Relaxed structures: amorphous SiO2/HfO2 with an oxide layer of 75% Ce and 25% Zr

Each slab has the added oxide between SiO2 below and HfO2 above. Learned potentials melted, quenched and relaxed it. DFT then relaxed only its middle, for up to 12 steps.

A slab (Ce6Hf24O112Si24Zr2), relaxed in r2SCAN:
168
Lattice="10.5 0 0 0 10.5 0 0 0 29" pbc="T T F"
O 2.559 4.74 5.081
O 4.433 6.752 5.094
O 5.259 4.156 5.15
O 10.474 4.151 5.418
Si 4.066 5.213 5.528
O 2.59 8.597 5.527
O 5.955 1.586 5.635
O 5.133 9.379 5.59
O 7.864 3.404 5.828
O 10.284 9.016 5.805
Si 4.122 8.143 5.934
Si 6.244 3.152 6.015
Si 1.242 4.993 6.032
O 0.971 6.608 6.064
O 7.634 10.082 6.092
Si 6.064 0.06 6.249
Si 1.165 8.214 6.235
Si 9.262 3.897 6.492
Si 8.955 9.348 6.731
O 3.843 5.244 7.127
O 9.126 5.378 7.134
O 8.441 7.936 7.305
O 4.256 7.725 7.532
O 5.896 3.523 7.561
O 1.379 4.453 7.584
O 5.434 0.229 7.748
O 9.848 2.943 7.707
O 1.408 8.662 7.768
O 6.817 6.023 7.908
O 9.446 10.3 7.945
Si 8.358 6.497 7.984
Si 3.867 6.323 8.321
Si 6.134 4.733 8.622
Si 0.545 3.571 8.681
O 2.534 6.53 9.241
Si 5.916 0.254 9.345
O 4.869 5.477 9.323
O 7.469 0.779 9.37
Si 8.861 10.465 9.417
O 1.729 2.908 9.581
O 7.263 4.141 9.648
O 8.623 6.348 9.633
O 10.093 4.3 9.739
O 5.813 9.222 9.858
O 8.645 8.996 10.044
Si 8.641 4.778 10.247
O 9.902 0.715 10.457
O 5.243 1.295 10.48
Si 2.211 6.302 10.788
Ce 7.102 7.978 11.044
Si 2.197 3.334 11.082
O 2.92 4.852 11.187
O 0.664 6.295 11.316
O 1.049 9.309 11.45
O 6.091 6.244 11.607
O 3.204 2.253 11.699
O 2.947 7.467 11.698
O 8.678 4.486 11.818
Si 10.411 10.411 11.772
Si 4.804 2.007 11.892
O 0.914 3.442 12.008
O 5.397 3.494 12.389
O 6.519 9.659 12.443
Si 1.994 8.542 12.529
O 9.146 9.74 12.565
Si 0.063 6.506 12.829
O 0.522 0.957 12.85
Zr 4.749 5.574 12.879
O 9.037 6.964 13.117
Ce 9.741 3.137 13.158
Si 7.77 10.342 13.179
O 5.061 1.207 13.31
O 7.935 1.467 13.252
O 1.041 7.647 13.487
O 2.709 9.637 13.485
O 4.918 7.508 13.622
O 0.173 5.205 13.839
O 2.988 5.308 13.897
Ce 4.877 9.343 14.387
Ce 6.405 2.755 14.492
Hf 1.533 0.721 14.594
O 8.297 4.009 14.633
O 7.49 9.724 14.68
O 5.535 5.016 14.766
O 0.993 2.618 14.972
Ce 8.962 6.164 15.266
Ce 1.969 4.611 15.459
O 0.041 10.448 15.508
O 3.306 0.568 15.693
O 7.379 1.458 16.048
O 3.687 3.102 16.189
O 0.337 6.332 16.19
O 4.406 8.315 16.23
Hf 8.68 10.226 16.199
Si 5.882 5.262 16.334
O 6.909 6.523 16.405
O 9.044 8.251 16.63
O 6.43 3.804 16.798
Si 3.6 1.66 16.89
O 4.834 5.678 17.538
O 1.447 4.133 17.616
O 5.017 1.228 17.698
O 9.273 1.056 17.779
O 2.201 1.463 17.861
Hf 7.353 2.277 17.89
O 8.988 3.482 17.871
O 8.946 6.108 17.912
O 7.456 9.812 17.893
O 2.079 6.782 18.019
Hf 0.089 7.432 18
Hf 3.934 7.607 17.977
Hf 7.459 7.681 18.145
Zr 0.293 2.584 18.228
O 0.552 9.379 18.598
O 3.442 9.385 18.727
O 5.669 8.362 18.89
O 8.944 8.313 19.312
Hf 5.337 10.381 19.263
Hf 2.025 0.067 19.389
O 6.98 3.71 19.423
Hf 8.81 4.859 19.428
Hf 1.989 5.108 19.362
Hf 9.07 10.258 19.376
O 3.595 3.84 19.476
Hf 5.245 4.814 19.489
O 7.195 0.978 19.741
O 0.21 3.812 19.77
O 7.149 6.274 19.778
O 0.229 6.355 19.81
O 0.224 1.123 19.866
O 3.796 6.379 19.872
O 3.783 0.981 19.996
O 1.954 5.149 21.517
O 5.456 5.15 21.517
O 8.957 5.149 21.516
O 1.956 10.398 21.518
O 5.455 10.399 21.518
O 8.958 10.399 21.519
O 1.956 2.424 21.71
O 5.456 2.425 21.713
O 8.953 2.425 21.71
O 1.955 7.676 21.709
O 5.456 7.676 21.712
O 8.955 7.675 21.71
Hf 0.204 1.31 22
Hf 3.705 1.309 22.001
Hf 7.205 1.31 22.002
Hf 0.204 6.56 21.999
Hf 3.705 6.561 21.999
Hf 7.205 6.561 22
Hf 1.956 3.896 23.1
Hf 5.456 3.896 23.1
Hf 8.955 3.896 23.1
Hf 1.956 9.145 23.101
Hf 5.456 9.146 23.102
Hf 8.957 9.146 23.102
O 0.205 2.749 23.523
O 3.705 2.749 23.526
O 7.205 2.748 23.528
O 0.204 5.19 23.473
O 3.704 5.19 23.473
O 7.207 5.189 23.473
O 0.206 7.998 23.525
O 3.704 7.998 23.525
O 7.206 7.997 23.527
O 0.206 10.44 23.476
O 3.705 10.44 23.476
O 7.205 10.438 23.475

A slab (Ce6Hf24O112Si24Zr2), relaxed in r2SCAN:
168
Lattice="10.5 0 0 0 10.5 0 0 0 29" pbc="T T F"
O 8.712 0.802 5.076
O 3.571 0.845 5.243
O 0.924 1.578 5.19
O 3.072 6.178 5.232
O 9.361 3.34 5.318
O 2.744 3.464 5.332
O 8.337 8.736 5.517
O 6.132 10.405 5.474
O 0.664 5.128 5.639
Si 9.87 1.815 5.655
O 8.807 6.131 5.727
O 4.128 8.732 5.702
Si 2.43 1.911 5.76
Si 7.721 10.218 5.819
Si 2.249 4.91 5.88
Si 4.583 10.281 6.001
Si 9.651 4.77 6.061
Si 3.612 7.319 6.288
Si 8.448 7.494 6.558
O 4.711 6.505 7.166
O 9.931 1.533 7.259
O 7.008 7.413 7.251
O 2.352 7.602 7.297
O 2.51 1.845 7.387
O 7.852 10.403 7.432
O 2.392 4.998 7.505
O 4.439 0.126 7.604
O 9.295 4.494 7.634
O 9.434 7.773 7.835
O 7.606 2.42 7.928
O 6.715 4.896 8.016
Si 6.062 6.389 8.026
Si 8.604 1.15 8.113
Si 2.115 6.365 8.336
Si 3.667 1.329 8.405
Si 7.96 3.932 8.386
O 4.771 2.489 8.781
O 0.633 6.337 8.98
Si 9.984 7.406 9.289
O 9.278 0.723 9.54
O 5.923 6.928 9.543
O 2.889 0.862 9.703
O 2.999 6.447 9.696
O 0.058 8.834 9.728
O 8.249 3.905 9.964
Si 4.492 3.276 10.233
O 2.921 3.663 10.301
O 3.115 8.885 10.356
O 5.363 4.615 10.511
O 9.005 6.853 10.477
Si 10.032 10.132 10.519
O 0.298 3.785 10.643
Si 5.623 6.155 10.92
Si 2.604 10.32 10.876
Si 3.003 7.407 11.021
Si 9.28 3.655 11.183
O 1.006 10.463 11.263
Si 1.732 3.672 11.396
O 4.911 2.325 11.461
O 4.392 6.843 11.739
O 8.97 9.769 11.652
O 8.992 2.253 11.913
O 6.865 6.35 11.985
Si 8.525 6.378 11.968
O 3.551 0.167 12.131
O 1.803 7.548 12.085
O 8.997 4.851 12.25
O 1.721 2.322 12.254
O 1.946 4.879 12.452
Si 4.765 1.167 12.578
O 6.222 0.497 12.739
Zr 8.229 0.768 12.946
O 9.108 7.206 13.241
Ce 0.503 8.514 13.574
O 10.069 0.035 13.79
O 4.148 1.705 13.995
O 4.739 8.672 13.96
Ce 1.356 1.363 14.078
Si 1.988 5.068 14.078
O 2.064 9.705 14.345
O 3.49 5.551 14.515
Ce 5.349 6.784 14.541
O 7.952 1.872 14.576
O 0.788 6.062 14.551
O 1.89 3.6 14.822
O 7.359 6.561 15.22
Zr 9.296 6.39 15.429
Ce 4.061 9.982 15.506
O 10.473 1.574 15.861
Ce 4.017 3.025 15.885
O 10.28 8.121 15.904
O 9.408 4.435 16
O 2.555 1.166 16.071
Hf 8.774 2.569 16.165
O 5.294 1.165 16.327
O 5.448 4.606 16.296
O 5.085 8.113 16.313
Hf 1.02 1.087 17.538
O 2.176 3.07 17.647
O 1.834 9.667 17.625
O 7.469 2.286 17.66
O 9.482 6.451 17.727
Ce 0.609 4.632 17.862
O 1.582 6.555 17.873
Hf 0.337 8.273 17.93
O 9.89 10.155 18.02
O 10.009 2.696 18.064
O 4.257 6.424 18.134
O 4.361 9.997 18.059
O 4.751 2.956 18.193
Hf 5.459 8.211 18.234
Hf 5.62 4.914 18.308
Hf 5.8 1.066 18.362
O 6.915 9.658 18.411
O 6.784 6.754 18.601
O 7.309 4.465 19.337
O 1.955 1.192 19.405
Hf 8.502 2.783 19.502
Hf 3.161 2.937 19.518
Hf 8.49 6.24 19.49
Hf 2.941 9.905 19.527
Hf 8.559 10.114 19.541
Hf 2.865 6.492 19.563
O 1.953 4.655 19.664
O 1.741 8.244 19.732
O 9.413 8.16 19.797
O 7.207 1.223 19.866
O 9.743 4.673 19.921
O 4.437 1.166 20.003
O 4.46 4.683 20.018
O 4.366 8.219 20
O 9.717 1.186 20.111
O 3.256 2.921 21.649
O 8.511 2.939 21.648
O 8.514 6.438 21.647
O 3.262 6.41 21.655
O 3.255 9.933 21.658
O 8.508 9.927 21.656
O 5.785 2.93 21.836
O 0.541 6.433 21.847
O 5.787 6.426 21.838
O 0.533 2.932 21.85
O 0.534 9.929 21.863
O 5.78 9.931 21.852
Hf 4.664 1.181 22.139
Hf 9.921 1.182 22.141
Hf 4.665 4.676 22.133
Hf 9.921 4.684 22.134
Hf 4.672 8.175 22.136
Hf 9.921 8.179 22.146
Hf 2.005 2.928 23.238
Hf 7.249 2.934 23.229
Hf 2.004 6.424 23.24
Hf 7.255 6.429 23.229
Hf 2.006 9.928 23.246
Hf 7.252 9.931 23.237
O 3.295 1.181 23.615
O 8.541 1.188 23.603
O 3.294 4.667 23.609
O 8.541 4.688 23.6
O 3.296 8.171 23.603
O 8.544 8.18 23.612
O 0.854 1.182 23.671
O 6.102 1.187 23.662
O 0.851 4.682 23.667
O 6.1 4.68 23.658
O 0.856 8.174 23.676
O 6.105 8.177 23.66

A slab (Ce6Hf24O112Si24Zr2), relaxed in r2SCAN:
168
Lattice="10.5 0 0 0 10.5 0 0 0 29" pbc="T T F"
O 4.519 5.859 5.008
O 6.736 7.377 5.147
O 4.384 8.617 5.11
O 4.951 3.143 5.343
O 5.227 0.574 5.545
O 8.844 5.83 5.485
Si 5.155 7.275 5.531
O 8.979 3.137 5.684
O 2.621 10.382 5.797
O 0.638 4.596 5.942
Si 4.517 4.554 5.999
Si 4.161 9.939 6.016
Si 8.043 7.101 6.082
O 9.036 8.365 6.144
O 8.569 0.456 6.191
Si 9.541 4.578 6.201
O 1.422 2.11 6.252
Si 5.426 1.963 6.36
Si 8.461 1.982 6.706
O 3.075 4.313 6.692
Si 1.598 0.597 6.833
Si 1.624 3.633 6.806
O 6.899 2.22 6.925
Si 9.264 9.726 6.98
O 0.322 10.137 7.025
O 5.689 4.797 7.106
O 5.017 7.252 7.157
O 7.51 6.721 7.579
O 4.508 1.939 7.713
O 4.37 9.854 7.656
O 9.303 4.631 7.834
Si 6.006 6.187 7.878
O 9.339 2.092 8.087
O 2.257 0.732 8.311
O 1.1 3.578 8.359
O 8.564 9.489 8.448
Si 3.866 0.668 8.497
Si 10.008 3.449 8.719
O 5.764 5.957 9.438
Si 8.499 8.88 9.933
O 4.059 0.593 10.088
O 9.357 7.503 10.104
O 10.017 3.79 10.285
O 6.972 8.564 10.461
Si 6.314 5.501 10.873
O 7.936 5.451 10.923
O 9.051 9.915 11.02
O 1.801 2.549 11.144
O 5.762 4.01 11.195
Si 9.023 6.567 11.396
Si 0.301 3.004 11.47
Zr 2.793 0.864 11.617
O 9.731 1.764 11.6
O 1.06 10.359 11.714
O 5.843 6.665 11.944
Si 10.019 0.193 12.017
Si 6.76 8.036 12.003
O 10.346 6.003 12.078
Si 5.554 3.053 12.479
O 8.228 7.491 12.507
O 4.213 2.115 12.566
O 2.391 5.296 12.588
O 6.707 1.96 12.794
O 1.521 7.806 12.794
O 3.481 9.852 12.949
O 0.272 3.555 12.99
Si 1.133 6.241 13.023
O 6.27 9.18 13.018
O 9.529 0.287 13.561
Si 2.554 8.708 13.632
O 5.173 4.061 13.713
O 7.928 4.3 13.817
O 2.054 1.504 13.909
Ce 8.944 2.424 13.883
Ce 2.663 3.748 13.969
Ce 5.607 0.335 14.11
O 3.591 7.658 14.267
O 0.921 5.841 14.603
O 1.632 9.463 14.798
Zr 6.535 5.015 14.931
Si 2.064 0.54 15.189
O 7.382 1.42 15.206
O 5.931 7.038 15.218
Si 4.299 7.053 15.562
O 10.176 3.567 15.725
O 4.025 5.454 15.672
O 9.668 7.767 15.804
O 3.516 0.234 15.873
O 3.283 2.996 15.85
O 6.057 9.812 15.945
O 0.829 0.89 16.227
O 8.122 5.724 16.247
Hf 10.343 5.611 16.344
O 6.321 3.678 16.437
Ce 7.515 8.102 16.482
O 3.837 7.903 16.833
Ce 0.405 8.996 16.999
Hf 7.263 1.228 17.161
Hf 0.208 2.522 17.338
O 8.524 10.129 17.299
Ce 4.272 4.013 17.367
O 5.281 1.179 17.645
O 1.272 4.232 17.57
O 1.023 6.964 17.564
Hf 4.269 9.755 17.579
O 8.672 2.549 17.711
O 5.837 5.807 17.923
Hf 7.532 4.51 18.055
O 9.485 5.079 18.212
O 5.999 8.605 18.176
O 2.12 2.03 18.295
O 9.035 7.985 18.308
O 2.216 9.362 18.334
O 3.28 5.467 18.942
O 6.324 3.2 19.04
O 0.011 0.146 19.071
O 7.234 0.602 19.416
Hf 2.165 7.159 19.367
Hf 8.7 9.782 19.4
O 3.91 0.159 19.532
Hf 1.949 3.971 19.528
Hf 5.867 7.071 19.518
Hf 1.892 0.709 19.681
Hf 5.393 1.55 19.675
O 7.558 5.719 19.736
Hf 9.489 6.486 19.673
O 0.827 5.582 19.974
O 3.998 7.845 20.046
O 3.8 2.908 20.12
O 0.382 8.09 20.128
O 0.584 2.658 20.163
O 7.495 8.26 20.215
O 2.185 6.798 21.737
O 5.678 6.793 21.741
O 9.177 6.794 21.738
O 2.189 1.542 21.762
O 5.681 1.54 21.764
O 9.175 1.539 21.764
O 2.185 4.068 21.947
O 2.187 9.325 21.936
O 5.69 9.323 21.939
O 9.185 9.323 21.936
O 5.681 4.066 21.958
O 9.181 4.065 21.953
Hf 0.433 2.954 22.245
Hf 3.932 2.95 22.25
Hf 0.436 8.208 22.216
Hf 3.937 8.206 22.217
Hf 7.435 8.205 22.22
Hf 7.43 2.952 22.251
Hf 2.188 0.284 23.34
Hf 5.688 0.284 23.343
Hf 9.186 0.284 23.341
Hf 2.184 5.546 23.326
Hf 5.681 5.546 23.333
Hf 9.182 5.546 23.328
O 0.435 1.579 23.715
O 3.934 1.578 23.724
O 7.43 1.58 23.725
O 0.432 6.838 23.688
O 3.93 6.838 23.695
O 7.43 6.838 23.696
O 0.435 4.398 23.762
O 3.929 4.396 23.77
O 7.433 4.399 23.768
O 0.437 9.636 23.754
O 3.939 9.634 23.754
O 7.439 9.635 23.759

A slab (Ce6Hf24O112Si24Zr2), relaxed in r2SCAN:
168
Lattice="10.5 0 0 0 10.5 0 0 0 29" pbc="T T F"
O 7.79 6.24 5.132
O 10.41 6.859 5.122
O 4.939 6.402 5.184
O 6.233 4.165 5.357
O 9.533 4.225 5.462
O 2.525 7.428 5.507
O 0.733 9.463 5.493
O 2.498 0.951 5.672
Si 6.339 5.727 5.687
Si 9.263 5.832 5.715
O 10.414 1.648 5.779
O 7.831 2.153 5.754
Si 0.988 7.881 5.843
O 5.089 1.95 5.916
Si 1.001 0.464 6.12
Si 6.422 2.822 6.225
Si 9.294 2.764 6.188
Si 3.802 6.824 6.299
Si 3.625 1.691 6.584
O 2.949 3.075 7.07
O 3.467 5.588 7.332
O 6.349 5.993 7.294
O 9.305 6.053 7.339
O 4.55 7.909 7.264
O 0.857 7.606 7.445
O 0.977 0.293 7.726
O 1.061 4.887 7.682
O 3.947 0.714 7.817
O 9.174 3.035 7.812
O 6.599 3.22 7.812
O 7.126 8.416 7.769
Si 2.572 4.368 7.945
Si 5.906 7.375 7.999
Si 0.24 6.236 8.075
O 9.079 9.995 8.457
O 6.504 0.295 8.562
Si 7.905 3.385 8.789
Si 7.565 9.588 8.788
Si 0.009 0.059 8.983
Si 4.944 0.31 9.022
O 2.806 4.143 9.514
O 5.412 7.119 9.515
O 8.234 4.781 9.565
O 10.353 1.472 9.738
O 10.477 6.183 9.668
O 4.51 9.423 9.658
O 7.471 2.408 10.053
O 0.637 9.555 10.093
O 4.945 1.308 10.307
O 5.294 3.837 10.368
Si 4.296 7.986 10.361
O 7.58 9.201 10.36
Si 9.491 5.193 10.541
O 2.655 7.883 10.462
Si 6.002 2.459 10.766
Si 3.802 4.306 10.767
O 10.164 3.76 10.942
O 4.066 5.85 11.144
Si 10.382 2.186 11.186
Si 1.736 9.029 11.206
O 2.861 10.084 11.75
O 9.17 6.014 11.879
O 4.882 7.982 11.943
O 1.258 1.934 11.96
O 9.257 1.378 12.097
O 3.249 3.546 12.06
Ce 8.778 9.353 12.12
O 6.143 2.267 12.355
Si 5.023 6.368 12.378
O 0.724 8.643 12.436
O 6.498 5.81 12.635
Si 2.174 2.767 13.015
Ce 4.403 10.433 13.177
Hf 7.849 2.072 13.347
O 7.886 7.946 13.269
O 7.204 10.49 13.305
O 8.525 3.889 13.577
O 4.115 5.851 13.617
Zr 8.245 5.844 13.665
O 3.05 1.694 13.887
O 1.235 3.757 13.889
O 2.966 9.453 14.37
O 9.333 9.56 14.443
O 5.429 8.959 14.656
Ce 0.822 8.668 14.781
O 5.908 4.096 14.932
Si 4.545 4.99 14.947
O 10.095 6.162 14.998
Zr 7.444 9.027 15.058
O 7.899 1.789 15.316
O 2.205 6.949 15.359
O 0.668 0.64 15.539
O 3.26 4.22 15.512
Hf 1.37 4.956 15.502
O 7.717 7.019 15.647
Hf 3.879 8.192 15.803
O 4.824 1.154 15.922
O 4.795 6.307 15.882
Ce 2.632 1.281 16.287
Hf 6.191 2.501 16.282
O 0.006 8.546 16.792
Ce 9.549 0.994 16.852
O 1.158 3.155 16.887
O 2.603 9.426 16.886
Hf 9.452 6.673 16.969
O 8.004 9.785 17.021
O 0.678 5.62 17.346
O 5.249 3.941 17.366
O 8.345 4.873 17.446
O 5.184 8.338 17.36
Ce 6.274 6.067 17.457
O 7.331 2.183 17.889
O 1.19 0.778 18.117
O 7.851 7.286 18.27
O 3.259 2.359 18.495
Hf 1.212 9.209 18.565
O 9.755 2.203 18.689
O 2.435 7.462 18.753
Hf 1.235 2.748 18.862
O 4.758 6.239 18.939
Hf 8.275 3.576 18.995
O 10.203 7.446 18.962
Hf 8.083 9.051 19.006
Hf 4.436 3.901 19.128
Hf 1.059 6.108 19.244
Hf 4.35 8.3 19.152
O 9.847 9.918 19.479
O 6.442 4.342 19.623
O 10.111 4.543 19.617
O 2.547 4.572 19.556
O 6.245 9.474 19.616
O 2.939 9.724 19.624
O 1.109 3.184 21.232
O 4.607 3.183 21.232
O 8.108 3.184 21.233
O 1.106 8.434 21.234
O 4.609 8.434 21.236
O 8.108 8.434 21.236
O 1.109 0.459 21.428
O 4.611 0.458 21.428
O 8.108 0.458 21.433
O 1.112 5.709 21.425
O 4.608 5.709 21.429
O 8.109 5.707 21.432
Hf 2.859 4.595 21.717
Hf 6.357 4.596 21.717
Hf 9.86 4.595 21.716
Hf 2.859 9.846 21.717
Hf 6.358 9.845 21.722
Hf 9.859 9.845 21.72
Hf 1.11 1.931 22.815
Hf 4.61 1.93 22.816
Hf 8.109 1.93 22.817
Hf 1.111 7.179 22.816
Hf 4.608 7.18 22.818
Hf 8.11 7.18 22.818
O 2.86 0.783 23.242
O 6.358 0.782 23.247
O 9.86 0.782 23.243
O 2.859 3.223 23.189
O 6.355 3.222 23.188
O 9.86 3.221 23.186
O 2.86 6.032 23.244
O 6.357 6.033 23.242
O 9.862 6.03 23.241
O 2.855 8.473 23.187
O 6.358 8.472 23.193
O 9.859 8.47 23.19

A slab (Ce6Hf24O112Si24Zr2), relaxed in r2SCAN:
168
Lattice="10.5 0 0 0 10.5 0 0 0 29" pbc="T T F"
O 7.074 5.351 5.008
O 8.519 3.264 5.079
O 4.987 6.878 5.168
O 9.658 9.838 5.2
O 0.181 1.954 5.348
O 5.812 2.971 5.446
O 0.359 4.674 5.36
O 2.232 6.563 5.438
O 10.15 7.222 5.371
O 7.643 7.976 5.449
O 3.707 4.437 5.483
Si 7.146 3.866 5.677
Si 6.57 6.749 5.659
Si 9.993 3.36 5.771
Si 3.713 6.039 5.831
Si 0.732 6.16 5.94
Si 9.18 8.419 5.875
Si 0.029 0.477 5.999
O 3.584 1.677 6.091
Si 4.358 3.107 6.18
O 1.559 10.446 6.208
Si 2.772 0.63 7.05
O 6.54 6.491 7.247
O 7.267 3.893 7.301
O 9.779 0.637 7.444
O 9.819 3.483 7.382
O 3.912 6.239 7.435
O 9.44 8.628 7.494
O 0.684 6.24 7.57
O 3.672 9.899 7.651
O 4.418 3.445 7.75
O 2.139 1.494 8.278
Si 8.556 4.02 8.256
Si 5.299 6.483 8.259
Si 9.726 9.904 8.52
O 8.817 5.601 8.579
Si 10.216 6.408 8.898
O 5.125 7.976 8.87
Si 3.765 8.841 8.99
Si 4.461 4.097 9.255
O 5.564 5.296 9.302
O 8.311 9.987 9.275
O 2.607 7.662 9.425
O 0.53 10.247 9.493
Si 1.311 1.232 9.64
O 8.324 3.121 9.55
O 3.112 4.885 9.714
O 10.053 7.83 9.707
O 0.294 2.429 9.928
O 0.716 5.66 9.951
Si 2.245 6.169 10.133
O 6.424 1.063 10.258
O 3.882 9.792 10.271
O 4.801 3.045 10.405
Si 7.682 0.113 10.607
Si 9.36 2.55 10.654
O 2.199 1.088 10.961
O 8.895 1.083 11.162
Si 5.649 2.018 11.316
Si 3.372 0.127 11.569
Ce 0.48 8.582 11.615
O 2.258 6.564 11.74
O 7.336 9.586 11.768
O 9.289 3.518 11.913
O 4.571 1.079 12.116
O 6.704 2.721 12.335
O 2.675 9.641 12.632
O 10.395 6.659 12.893
O 10.038 9.504 12.949
Si 8.116 3.286 13.046
Si 1.453 6.159 13.147
O 1.579 4.559 13.428
O 7.958 4.726 13.712
Ce 7.903 10.117 13.826
O 8.671 2.081 13.999
O 1.994 7.16 14.289
O 7.639 7.92 14.459
Hf 8.929 6.327 14.581
O 6.165 0.018 14.841
Si 1.18 4.137 14.969
Ce 2.895 9.112 14.967
O 0.774 2.596 15.331
O 10.376 5.047 15.321
O 4.505 7.87 15.34
O 1.27 10.39 15.569
O 3.731 0.843 15.845
O 8.895 10.488 15.795
O 9.921 7.652 15.941
O 2.323 4.617 15.972
Zr 9.266 2.031 16.054
O 7.22 2.291 16.118
O 7.616 5.783 16.057
Ce 6.302 7.612 16.287
Hf 5.639 1.046 16.507
Hf 2.065 1.481 16.715
Zr 10.374 9.385 16.819
O 5.054 3.202 16.909
Hf 6.926 4.125 17.032
Ce 1.23 6.258 17.086
O 1.842 8.389 17.101
O 5.922 9.508 17.335
O 8.938 3.546 17.459
O 10.394 1.076 17.564
O 5.629 5.852 17.644
O 2.445 2.955 18.086
O 2.556 0.343 18.287
O 2.855 5.943 18.277
O 9.776 5.983 18.265
Hf 4.035 4.252 18.426
O 6.169 1.069 18.52
O 9.663 9.238 18.687
O 6.4 4.036 18.994
O 7.479 7.814 19.343
O 4.917 7.87 19.419
Hf 6.174 9.53 19.369
Hf 9.668 4.053 19.455
Ce 2.782 8.518 19.501
Hf 9.722 0.754 19.64
O 0.487 2.462 19.739
Hf 6.18 6.181 19.674
O 0.983 7.726 19.727
Hf 2.42 1.675 19.785
Hf 9.515 7.19 19.777
O 8.367 2.463 19.885
O 4.259 2.662 19.856
Hf 6.332 2.283 20.019
O 4.506 5.247 20.238
O 8.132 5.407 20.242
O 4.42 10.276 20.247
O 1.02 0.022 20.298
O 0.545 5.17 20.286
O 7.82 10.451 20.262
O 2.66 1.289 21.867
O 6.165 1.286 21.867
O 9.663 1.289 21.87
O 2.66 6.54 21.869
O 6.165 6.536 21.864
O 9.666 6.537 21.864
O 2.663 4.01 22.064
O 6.163 4.008 22.057
O 9.664 4.009 22.066
O 2.662 9.261 22.066
O 6.164 9.258 22.06
O 9.662 9.26 22.061
Hf 4.413 5.124 22.348
Hf 7.914 5.123 22.347
Hf 4.414 10.373 22.349
Hf 0.914 5.125 22.352
Hf 0.911 10.375 22.353
Hf 7.913 10.375 22.351
Hf 6.163 2.538 23.45
Hf 6.164 7.786 23.45
Hf 2.663 2.537 23.453
Hf 9.663 2.538 23.456
Hf 2.662 7.788 23.454
Hf 9.662 7.787 23.45
O 0.913 1.243 23.828
O 4.413 1.241 23.822
O 7.914 1.243 23.826
O 0.911 6.492 23.827
O 4.415 6.49 23.823
O 7.914 6.492 23.82
O 0.914 3.686 23.88
O 4.414 3.683 23.875
O 7.91 3.685 23.877
O 0.91 8.935 23.878
O 4.414 8.932 23.877
O 7.912 8.934 23.877
